Relaxed structures from a DFT study of Co at the Σ27 (115)[1-10] symmetric tilt grain boundary in fcc Cu

They can include metastable forms and reference structures, such as a clean host or a free molecule. Learned potentials proposed many of the starting structures, and made any amorphous part.

A bicrystal and its third vector (CoCu215, net moment 1.9 μB), relaxed in r2SCAN:
216
Lattice="7.5851 0 0 0 13.1378 -0.0013 0 -0.0025 25.0088" pbc="T T T"
Cu 2.518 7.569 0.286
Cu 5.046 7.569 0.286
Cu 7.575 7.569 0.286
Cu 1.254 2.957 0.72
Cu 3.782 2.957 0.721
Cu 6.311 2.957 0.72
Cu 1.254 5.508 1.008
Cu 3.782 5.508 1.009
Cu 6.31 5.508 1.008
Cu 2.517 10.714 0.961
Cu 5.047 10.714 0.961
Cu 7.575 10.713 0.962
Cu 1.254 12.794 1.394
Cu 3.782 12.794 1.394
Cu 6.311 12.794 1.394
Cu 1.254 8.721 2.045
Cu 3.782 8.721 2.044
Cu 6.31 8.721 2.045
Cu 2.518 1.596 2.29
Cu 5.047 1.596 2.29
Cu 7.575 1.596 2.29
Cu 2.518 4.096 2.641
Cu 5.047 4.096 2.641
Cu 7.575 4.096 2.64
Cu 2.518 6.682 3.013
Cu 5.046 6.682 3.013
Cu 7.575 6.682 3.012
Cu 1.254 10.977 3.093
Cu 3.782 10.976 3.092
Cu 6.311 10.977 3.093
Cu 1.253 0.135 3.821
Cu 3.782 0.134 3.819
Cu 6.311 0.135 3.821
Cu 1.253 2.545 4.243
Cu 3.782 2.545 4.241
Cu 6.311 2.545 4.243
Cu 2.519 9.146 4.184
Cu 5.045 9.146 4.184
Cu 7.575 9.144 4.183
Cu 1.254 4.981 4.613
Cu 3.782 4.98 4.614
Cu 6.31 4.981 4.613
Cu 1.254 7.339 5.25
Cu 3.782 7.339 5.25
Cu 6.31 7.339 5.25
Cu 2.518 11.627 5.169
Cu 5.046 11.627 5.169
Cu 7.575 11.627 5.171
Cu 2.519 0.905 5.82
Cu 5.045 0.905 5.82
Cu 7.575 0.903 5.824
Cu 2.518 3.289 6.252
Cu 5.046 3.289 6.252
Cu 7.575 3.29 6.251
Cu 1.254 9.858 6.255
Cu 3.782 9.861 6.26
Cu 6.31 9.858 6.255
Cu 2.518 5.674 6.683
Cu 5.046 5.674 6.683
Cu 7.575 5.674 6.683
Cu 2.518 8.088 7.335
Cu 5.046 8.088 7.335
Cu 7.575 8.088 7.334
Cu 1.257 12.376 7.251
Cu 3.782 12.374 7.251
Cu 6.308 12.376 7.251
Cu 1.256 1.599 7.888
Cu 3.782 1.597 7.888
Cu 6.308 1.599 7.888
Cu 1.254 4.033 8.262
Cu 3.782 4.029 8.263
Cu 6.31 4.033 8.262
Cu 2.516 10.575 8.332
Cu 5.048 10.575 8.332
Cu 7.575 10.574 8.327
Cu 1.254 6.443 8.685
Cu 3.782 6.441 8.684
Cu 6.31 6.443 8.685
Cu 1.253 8.738 9.414
Cu 3.782 8.737 9.413
Cu 6.311 8.738 9.414
Cu 2.521 13.029 9.493
Cu 5.043 13.029 9.493
Co 7.575 13.035 9.46
Cu 2.517 2.475 9.865
Cu 5.048 2.475 9.865
Cu 7.575 2.481 9.863
Cu 2.518 4.977 10.215
Cu 5.046 4.977 10.215
Cu 7.575 4.98 10.215
Cu 1.251 10.992 10.472
Cu 3.782 10.991 10.471
Cu 6.313 10.992 10.472
Cu 1.255 6.918 11.112
Cu 3.782 6.917 11.112
Cu 6.309 6.918 11.112
Cu 1.25 1.063 11.497
Cu 3.782 1.067 11.5
Cu 6.314 1.063 11.497
Cu 2.518 8.997 11.547
Cu 5.046 8.997 11.547
Cu 7.575 8.994 11.55
Cu 1.254 3.618 11.785
Cu 3.782 3.617 11.784
Cu 6.311 3.618 11.785
Cu 2.517 12.144 12.227
Cu 5.047 12.144 12.227
Cu 7.575 12.14 12.238
Cu 2.518 5.573 12.79
Cu 5.046 5.573 12.79
Cu 7.575 5.573 12.789
Cu 1.254 10.183 13.23
Cu 3.782 10.188 13.227
Cu 6.31 10.183 13.23
Cu 2.518 2.431 13.467
Cu 5.047 2.431 13.467
Cu 7.575 2.433 13.469
Cu 1.254 7.633 13.515
Cu 3.782 7.635 13.514
Cu 6.31 7.633 13.515
Cu 1.254 0.353 13.904
Cu 3.782 0.351 13.901
Cu 6.31 0.353 13.903
Cu 1.254 4.423 14.549
Cu 3.782 4.423 14.549
Cu 6.31 4.423 14.549
Cu 2.517 11.548 14.797
Cu 5.047 11.548 14.797
Cu 7.575 11.547 14.8
Cu 2.519 9.047 15.147
Cu 5.045 9.047 15.147
Cu 7.575 9.047 15.148
Cu 2.518 6.462 15.518
Cu 5.046 6.462 15.518
Cu 7.575 6.461 15.519
Cu 1.254 2.167 15.602
Cu 3.782 2.167 15.601
Cu 6.31 2.167 15.602
Cu 1.254 13.009 16.329
Cu 3.782 13.01 16.328
Cu 6.311 13.009 16.329
Cu 2.518 4 16.688
Cu 5.046 4 16.688
Cu 7.575 4 16.688
Cu 3.782 10.599 16.749
Cu 1.254 10.598 16.75
Cu 6.31 10.598 16.75
Cu 1.254 8.164 17.12
Cu 3.782 8.164 17.121
Cu 6.31 8.164 17.12
Cu 2.518 1.514 17.68
Cu 5.046 1.514 17.68
Cu 7.575 1.514 17.68
Cu 1.254 5.805 17.755
Cu 3.782 5.805 17.754
Cu 6.31 5.805 17.755
Cu 2.518 12.239 18.33
Cu 5.046 12.239 18.33
Cu 7.575 12.239 18.33
Cu 1.253 3.285 18.759
Cu 3.782 3.285 18.758
Cu 6.311 3.285 18.759
Cu 2.518 9.855 18.759
Cu 5.046 9.855 18.759
Cu 7.575 9.854 18.759
Cu 2.518 7.47 19.188
Cu 5.046 7.47 19.188
Cu 7.575 7.47 19.188
Cu 1.254 0.766 19.764
Cu 3.782 0.766 19.763
Cu 6.31 0.766 19.764
Cu 2.518 5.056 19.838
Cu 5.046 5.056 19.838
Cu 7.575 5.056 19.838
Cu 1.254 11.545 20.398
Cu 3.782 11.545 20.398
Cu 6.311 11.545 20.398
Cu 2.518 2.572 20.829
Cu 5.046 2.572 20.829
Cu 7.575 2.572 20.83
Cu 1.254 9.11 20.768
Cu 3.782 9.11 20.769
Cu 6.31 9.11 20.768
Cu 1.254 6.7 21.188
Cu 3.782 6.7 21.189
Cu 6.31 6.7 21.188
Cu 1.254 4.405 21.916
Cu 3.782 4.405 21.916
Cu 6.31 4.405 21.916
Cu 2.518 0.109 22.001
Cu 5.046 0.109 22.001
Cu 7.575 0.109 22.001
Cu 2.518 10.66 22.37
Cu 5.046 10.66 22.37
Cu 7.575 10.66 22.37
Cu 2.518 8.16 22.72
Cu 5.046 8.16 22.72
Cu 7.575 8.16 22.719
Cu 1.254 2.15 22.968
Cu 3.782 2.15 22.968
Cu 6.31 2.15 22.968
Cu 1.254 6.221 23.616
Cu 3.782 6.221 23.616
Cu 6.311 6.221 23.616
Cu 2.518 4.142 24.049
Cu 5.046 4.142 24.049
Cu 7.575 4.142 24.049
Cu 1.254 12.071 24.003
Cu 3.782 12.071 24.003
Cu 6.311 12.071 24.003
Cu 1.253 9.52 24.289
Cu 3.782 9.52 24.29
Cu 6.311 9.52 24.289
Cu 2.518 0.995 24.725
Cu 5.046 0.995 24.725
Cu 7.575 0.995 24.725

A bicrystal and its third vector (Cu216), relaxed in r2SCAN:
216
Lattice="7.5851 0 0 0 13.1378 0 0 0 25.0065" pbc="T T T"
Cu 0 7.563 0.286
Cu 2.528 7.563 0.286
Cu 5.057 7.563 0.286
Cu 1.264 2.951 0.719
Cu 3.793 2.951 0.719
Cu 6.321 2.951 0.719
Cu 1.264 5.499 1.005
Cu 3.793 5.499 1.005
Cu 6.321 5.499 1.005
Cu 0 10.705 0.965
Cu 2.528 10.705 0.965
Cu 5.057 10.705 0.965
Cu 1.264 12.786 1.393
Cu 3.793 12.786 1.393
Cu 6.321 12.786 1.393
Cu 1.264 8.713 2.046
Cu 3.793 8.713 2.046
Cu 6.321 8.713 2.046
Cu 0 1.59 2.287
Cu 2.528 1.59 2.287
Cu 5.057 1.59 2.287
Cu 0 4.089 2.64
Cu 2.528 4.089 2.64
Cu 5.057 4.089 2.64
Cu 0 6.673 3.011
Cu 2.528 6.673 3.011
Cu 5.057 6.673 3.011
Cu 1.264 10.971 3.097
Cu 3.793 10.971 3.097
Cu 6.321 10.971 3.097
Cu 1.264 0.129 3.819
Cu 3.793 0.129 3.819
Cu 6.321 0.129 3.819
Cu 1.264 2.539 4.241
Cu 3.793 2.539 4.241
Cu 6.321 2.539 4.241
Cu 0 9.138 4.184
Cu 2.528 9.138 4.184
Cu 5.057 9.138 4.184
Cu 1.264 4.972 4.614
Cu 3.793 4.972 4.614
Cu 6.321 4.972 4.614
Cu 1.264 7.331 5.247
Cu 3.793 7.331 5.247
Cu 6.321 7.331 5.247
Cu 0 11.625 5.174
Cu 2.528 11.625 5.174
Cu 5.057 11.625 5.174
Cu 0 0.901 5.821
Cu 2.528 0.901 5.821
Cu 5.057 0.901 5.821
Cu 0 3.284 6.252
Cu 2.528 3.284 6.252
Cu 5.057 3.284 6.252
Cu 1.264 9.853 6.252
Cu 3.793 9.853 6.252
Cu 6.321 9.853 6.252
Cu 0 5.668 6.683
Cu 2.528 5.668 6.683
Cu 5.057 5.668 6.683
Cu 0 8.081 7.329
Cu 2.528 8.081 7.329
Cu 5.057 8.081 7.329
Cu 1.264 12.376 7.256
Cu 3.793 12.376 7.256
Cu 6.321 12.376 7.256
Cu 1.264 1.596 7.889
Cu 3.793 1.596 7.889
Cu 6.321 1.596 7.889
Cu 1.264 4.03 8.263
Cu 3.793 4.03 8.263
Cu 6.321 4.03 8.263
Cu 0 10.569 8.32
Cu 2.528 10.569 8.32
Cu 5.057 10.569 8.32
Cu 1.264 6.44 8.684
Cu 3.793 6.44 8.684
Cu 6.321 6.44 8.684
Cu 1.264 8.736 9.407
Cu 3.793 8.736 9.407
Cu 6.321 8.736 9.407
Cu 0 13.034 9.492
Cu 2.528 13.034 9.492
Cu 5.057 13.034 9.492
Cu 0 2.48 9.863
Cu 2.528 2.48 9.863
Cu 5.057 2.48 9.863
Cu 0 4.979 10.216
Cu 2.528 4.979 10.216
Cu 5.057 4.979 10.216
Cu 1.264 10.993 10.457
Cu 3.793 10.993 10.457
Cu 6.321 10.993 10.457
Cu 1.264 6.92 11.11
Cu 3.793 6.92 11.11
Cu 6.321 6.92 11.11
Cu 1.264 1.07 11.498
Cu 3.793 1.07 11.498
Cu 6.321 1.07 11.498
Cu 0 9.002 11.538
Cu 2.528 9.002 11.538
Cu 5.057 9.002 11.538
Cu 1.264 3.618 11.785
Cu 3.793 3.618 11.785
Cu 6.321 3.618 11.785
Cu 0 12.143 12.218
Cu 2.528 12.143 12.218
Cu 5.057 12.143 12.218
Cu 0 5.574 12.789
Cu 2.528 5.574 12.789
Cu 5.057 5.574 12.789
Cu 1.264 10.187 13.222
Cu 3.793 10.187 13.222
Cu 6.321 10.187 13.222
Cu 0 2.433 13.468
Cu 2.528 2.433 13.468
Cu 5.057 2.433 13.468
Cu 1.264 7.639 13.508
Cu 3.793 7.639 13.508
Cu 6.321 7.639 13.508
Cu 1.264 0.351 13.896
Cu 3.793 0.351 13.896
Cu 6.321 0.351 13.896
Cu 1.264 4.424 14.549
Cu 3.793 4.424 14.549
Cu 6.321 4.424 14.549
Cu 0 11.548 14.79
Cu 2.528 11.548 14.79
Cu 5.057 11.548 14.79
Cu 0 9.049 15.143
Cu 2.528 9.049 15.143
Cu 5.057 9.049 15.143
Cu 0 6.465 15.514
Cu 2.528 6.465 15.514
Cu 5.057 6.465 15.514
Cu 1.264 2.167 15.6
Cu 3.793 2.167 15.6
Cu 6.321 2.167 15.6
Cu 1.264 13.009 16.323
Cu 3.793 13.009 16.323
Cu 6.321 13.009 16.323
Cu 0 4 16.687
Cu 2.528 4 16.687
Cu 5.057 4 16.687
Cu 1.264 10.599 16.744
Cu 3.793 10.599 16.744
Cu 6.321 10.599 16.744
Cu 1.264 8.165 17.118
Cu 3.793 8.165 17.118
Cu 6.321 8.165 17.118
Cu 0 1.513 17.677
Cu 2.528 1.513 17.677
Cu 5.057 1.513 17.677
Cu 1.264 5.807 17.75
Cu 3.793 5.807 17.75
Cu 6.321 5.807 17.75
Cu 0 12.237 18.324
Cu 2.528 12.237 18.324
Cu 5.057 12.237 18.324
Cu 1.264 3.284 18.755
Cu 3.793 3.284 18.755
Cu 6.321 3.284 18.755
Cu 0 9.853 18.755
Cu 2.528 9.853 18.755
Cu 5.057 9.853 18.755
Cu 0 7.469 19.186
Cu 2.528 7.469 19.186
Cu 5.057 7.469 19.186
Cu 1.264 0.762 19.76
Cu 3.793 0.762 19.76
Cu 6.321 0.762 19.76
Cu 0 5.056 19.833
Cu 2.528 5.056 19.833
Cu 5.057 5.056 19.833
Cu 1.264 11.541 20.392
Cu 3.793 11.541 20.392
Cu 6.321 11.541 20.392
Cu 0 2.569 20.823
Cu 2.528 2.569 20.823
Cu 5.057 2.569 20.823
Cu 1.264 9.108 20.766
Cu 3.793 9.108 20.766
Cu 6.321 9.108 20.766
Cu 1.264 6.698 21.187
Cu 3.793 6.698 21.187
Cu 6.321 6.698 21.187
Cu 1.264 4.402 21.91
Cu 3.793 4.402 21.91
Cu 6.321 4.402 21.91
Cu 0 0.104 21.995
Cu 2.528 0.104 21.995
Cu 5.057 0.104 21.995
Cu 0 10.658 22.367
Cu 2.528 10.658 22.367
Cu 5.057 10.658 22.367
Cu 0 8.159 22.719
Cu 2.528 8.159 22.719
Cu 5.057 8.159 22.719
Cu 1.264 2.144 22.96
Cu 3.793 2.144 22.96
Cu 6.321 2.144 22.96
Cu 1.264 6.217 23.614
Cu 3.793 6.217 23.614
Cu 6.321 6.217 23.614
Cu 0 4.136 24.041
Cu 2.528 4.136 24.041
Cu 5.057 4.136 24.041
Cu 1.264 12.068 24.002
Cu 3.793 12.068 24.002
Cu 6.321 12.068 24.002
Cu 1.264 9.52 24.288
Cu 3.793 9.52 24.288
Cu 6.321 9.52 24.288
Cu 0 0.994 24.721
Cu 2.528 0.994 24.721
Cu 5.057 0.994 24.721

A bicrystal and its third vector (CoCu71, net moment 1.9 μB), relaxed in r2SCAN:
72
Lattice="2.5284 0 -0.0001 0 13.1378 0.001 -0.0015 0.0019 24.9942" pbc="T T T"
Cu 2.526 7.569 0.279
Cu 1.262 2.954 0.716
Cu 1.261 5.507 1.007
Cu 2.527 10.705 0.957
Cu 1.262 12.787 1.394
Cu 1.262 8.712 2.044
Cu 2.528 1.592 2.285
Cu 2.525 4.089 2.636
Cu 2.525 6.676 3.015
Cu 1.263 10.97 3.087
Cu 1.266 0.128 3.815
Cu 1.262 2.539 4.236
Cu 2.527 9.141 4.185
Cu 1.26 4.974 4.608
Cu 1.262 7.333 5.248
Cu 0.001 11.62 5.16
Cu 0.003 0.898 5.813
Cu 2.524 3.283 6.242
Cu 1.265 9.858 6.259
Cu 2.524 5.667 6.675
Cu 1.268 12.367 7.241
Cu 2.526 8.084 7.33
Cu 1.267 1.588 7.882
Cu 1.256 4.024 8.25
Cu 0.003 10.577 8.338
Cu 1.261 6.435 8.673
Cu 1.265 8.728 9.409
Co 0.068 13.019 9.489
Cu 2.517 2.473 9.853
Cu 2.523 4.97 10.198
Cu 1.262 10.972 10.484
Cu 1.257 6.904 11.099
Cu 1.267 1.085 11.5
Cu 2.522 8.976 11.548
Cu 1.256 3.625 11.776
Cu 2.52 12.162 12.219
Cu 2.521 5.574 12.783
Cu 1.258 10.195 13.209
Cu 2.521 2.452 13.469
Cu 1.257 7.636 13.508
Cu 1.256 0.368 13.898
Cu 1.257 4.44 14.553
Cu 2.522 11.557 14.78
Cu 2.522 9.061 15.132
Cu 2.521 6.476 15.516
Cu 1.258 2.177 15.599
Cu 1.258 13.017 16.317
Cu 2.522 4.007 16.687
Cu 1.258 10.609 16.733
Cu 1.258 8.176 17.107
Cu 2.522 1.52 17.671
Cu 1.258 5.817 17.744
Cu 2.523 12.246 18.316
Cu 2.523 9.863 18.742
Cu 1.258 3.289 18.753
Cu 2.522 7.48 19.173
Cu 1.259 0.772 19.752
Cu 2.522 5.065 19.823
Cu 1.259 11.551 20.382
Cu 1.259 9.118 20.75
Cu 2.523 2.577 20.82
Cu 1.258 6.708 21.171
Cu 1.259 4.413 21.901
Cu 2.522 0.115 21.984
Cu 2.523 10.665 22.351
Cu 2.523 8.169 22.699
Cu 1.259 2.157 22.958
Cu 1.259 6.23 23.596
Cu 2.523 4.152 24.034
Cu 1.259 12.074 23.986
Cu 1.259 9.526 24.269
Cu 2.523 0.998 24.712

A bicrystal and its third vector (Cu72), relaxed in r2SCAN:
72
Lattice="2.5284 0 0 0 13.1378 0 0 0 24.9859" pbc="T T T"
Cu 0 7.561 0.282
Cu 1.264 2.95 0.718
Cu 1.264 5.499 1.005
Cu 0 10.707 0.963
Cu 1.264 12.787 1.397
Cu 1.264 8.713 2.041
Cu 0 1.591 2.288
Cu 0 4.086 2.638
Cu 0 6.673 3.01
Cu 1.264 10.972 3.094
Cu 1.264 0.13 3.819
Cu 1.264 2.539 4.239
Cu 0 9.139 4.178
Cu 1.264 4.972 4.609
Cu 1.264 7.331 5.242
Cu 0 11.626 5.17
Cu 0 0.901 5.818
Cu 0 3.284 6.246
Cu 1.264 9.853 6.246
Cu 0 5.668 6.675
Cu 0 8.081 7.322
Cu 1.264 12.375 7.251
Cu 1.264 1.596 7.884
Cu 1.264 4.03 8.254
Cu 0 10.568 8.315
Cu 1.264 6.439 8.674
Cu 1.264 8.735 9.399
Cu 0 13.034 9.483
Cu 0 2.483 9.855
Cu 0 4.978 10.205
Cu 1.264 10.994 10.452
Cu 1.264 6.92 11.096
Cu 1.264 1.07 11.488
Cu 0 9 11.53
Cu 1.264 3.619 11.775
Cu 0 12.145 12.211
Cu 0 5.576 12.774
Cu 1.264 10.188 13.211
Cu 0 2.431 13.456
Cu 1.264 7.639 13.498
Cu 1.264 0.351 13.89
Cu 1.264 4.425 14.533
Cu 0 11.547 14.781
Cu 0 9.052 15.131
Cu 0 6.465 15.503
Cu 1.264 2.166 15.587
Cu 1.264 13.008 16.312
Cu 0 3.999 16.671
Cu 1.264 10.599 16.732
Cu 1.264 8.165 17.102
Cu 0 1.512 17.663
Cu 1.264 5.806 17.735
Cu 0 12.237 18.311
Cu 1.264 3.284 18.739
Cu 0 9.853 18.739
Cu 0 7.47 19.168
Cu 1.264 0.763 19.744
Cu 0 5.057 19.815
Cu 1.264 11.541 20.377
Cu 1.264 9.108 20.747
Cu 0 2.57 20.808
Cu 1.264 6.699 21.167
Cu 1.264 4.403 21.891
Cu 0 0.104 21.976
Cu 0 10.655 22.348
Cu 0 8.16 22.698
Cu 1.264 2.144 22.945
Cu 1.264 6.218 23.589
Cu 0 4.138 24.023
Cu 1.264 12.067 23.981
Cu 1.264 9.519 24.268
Cu 0 0.993 24.704
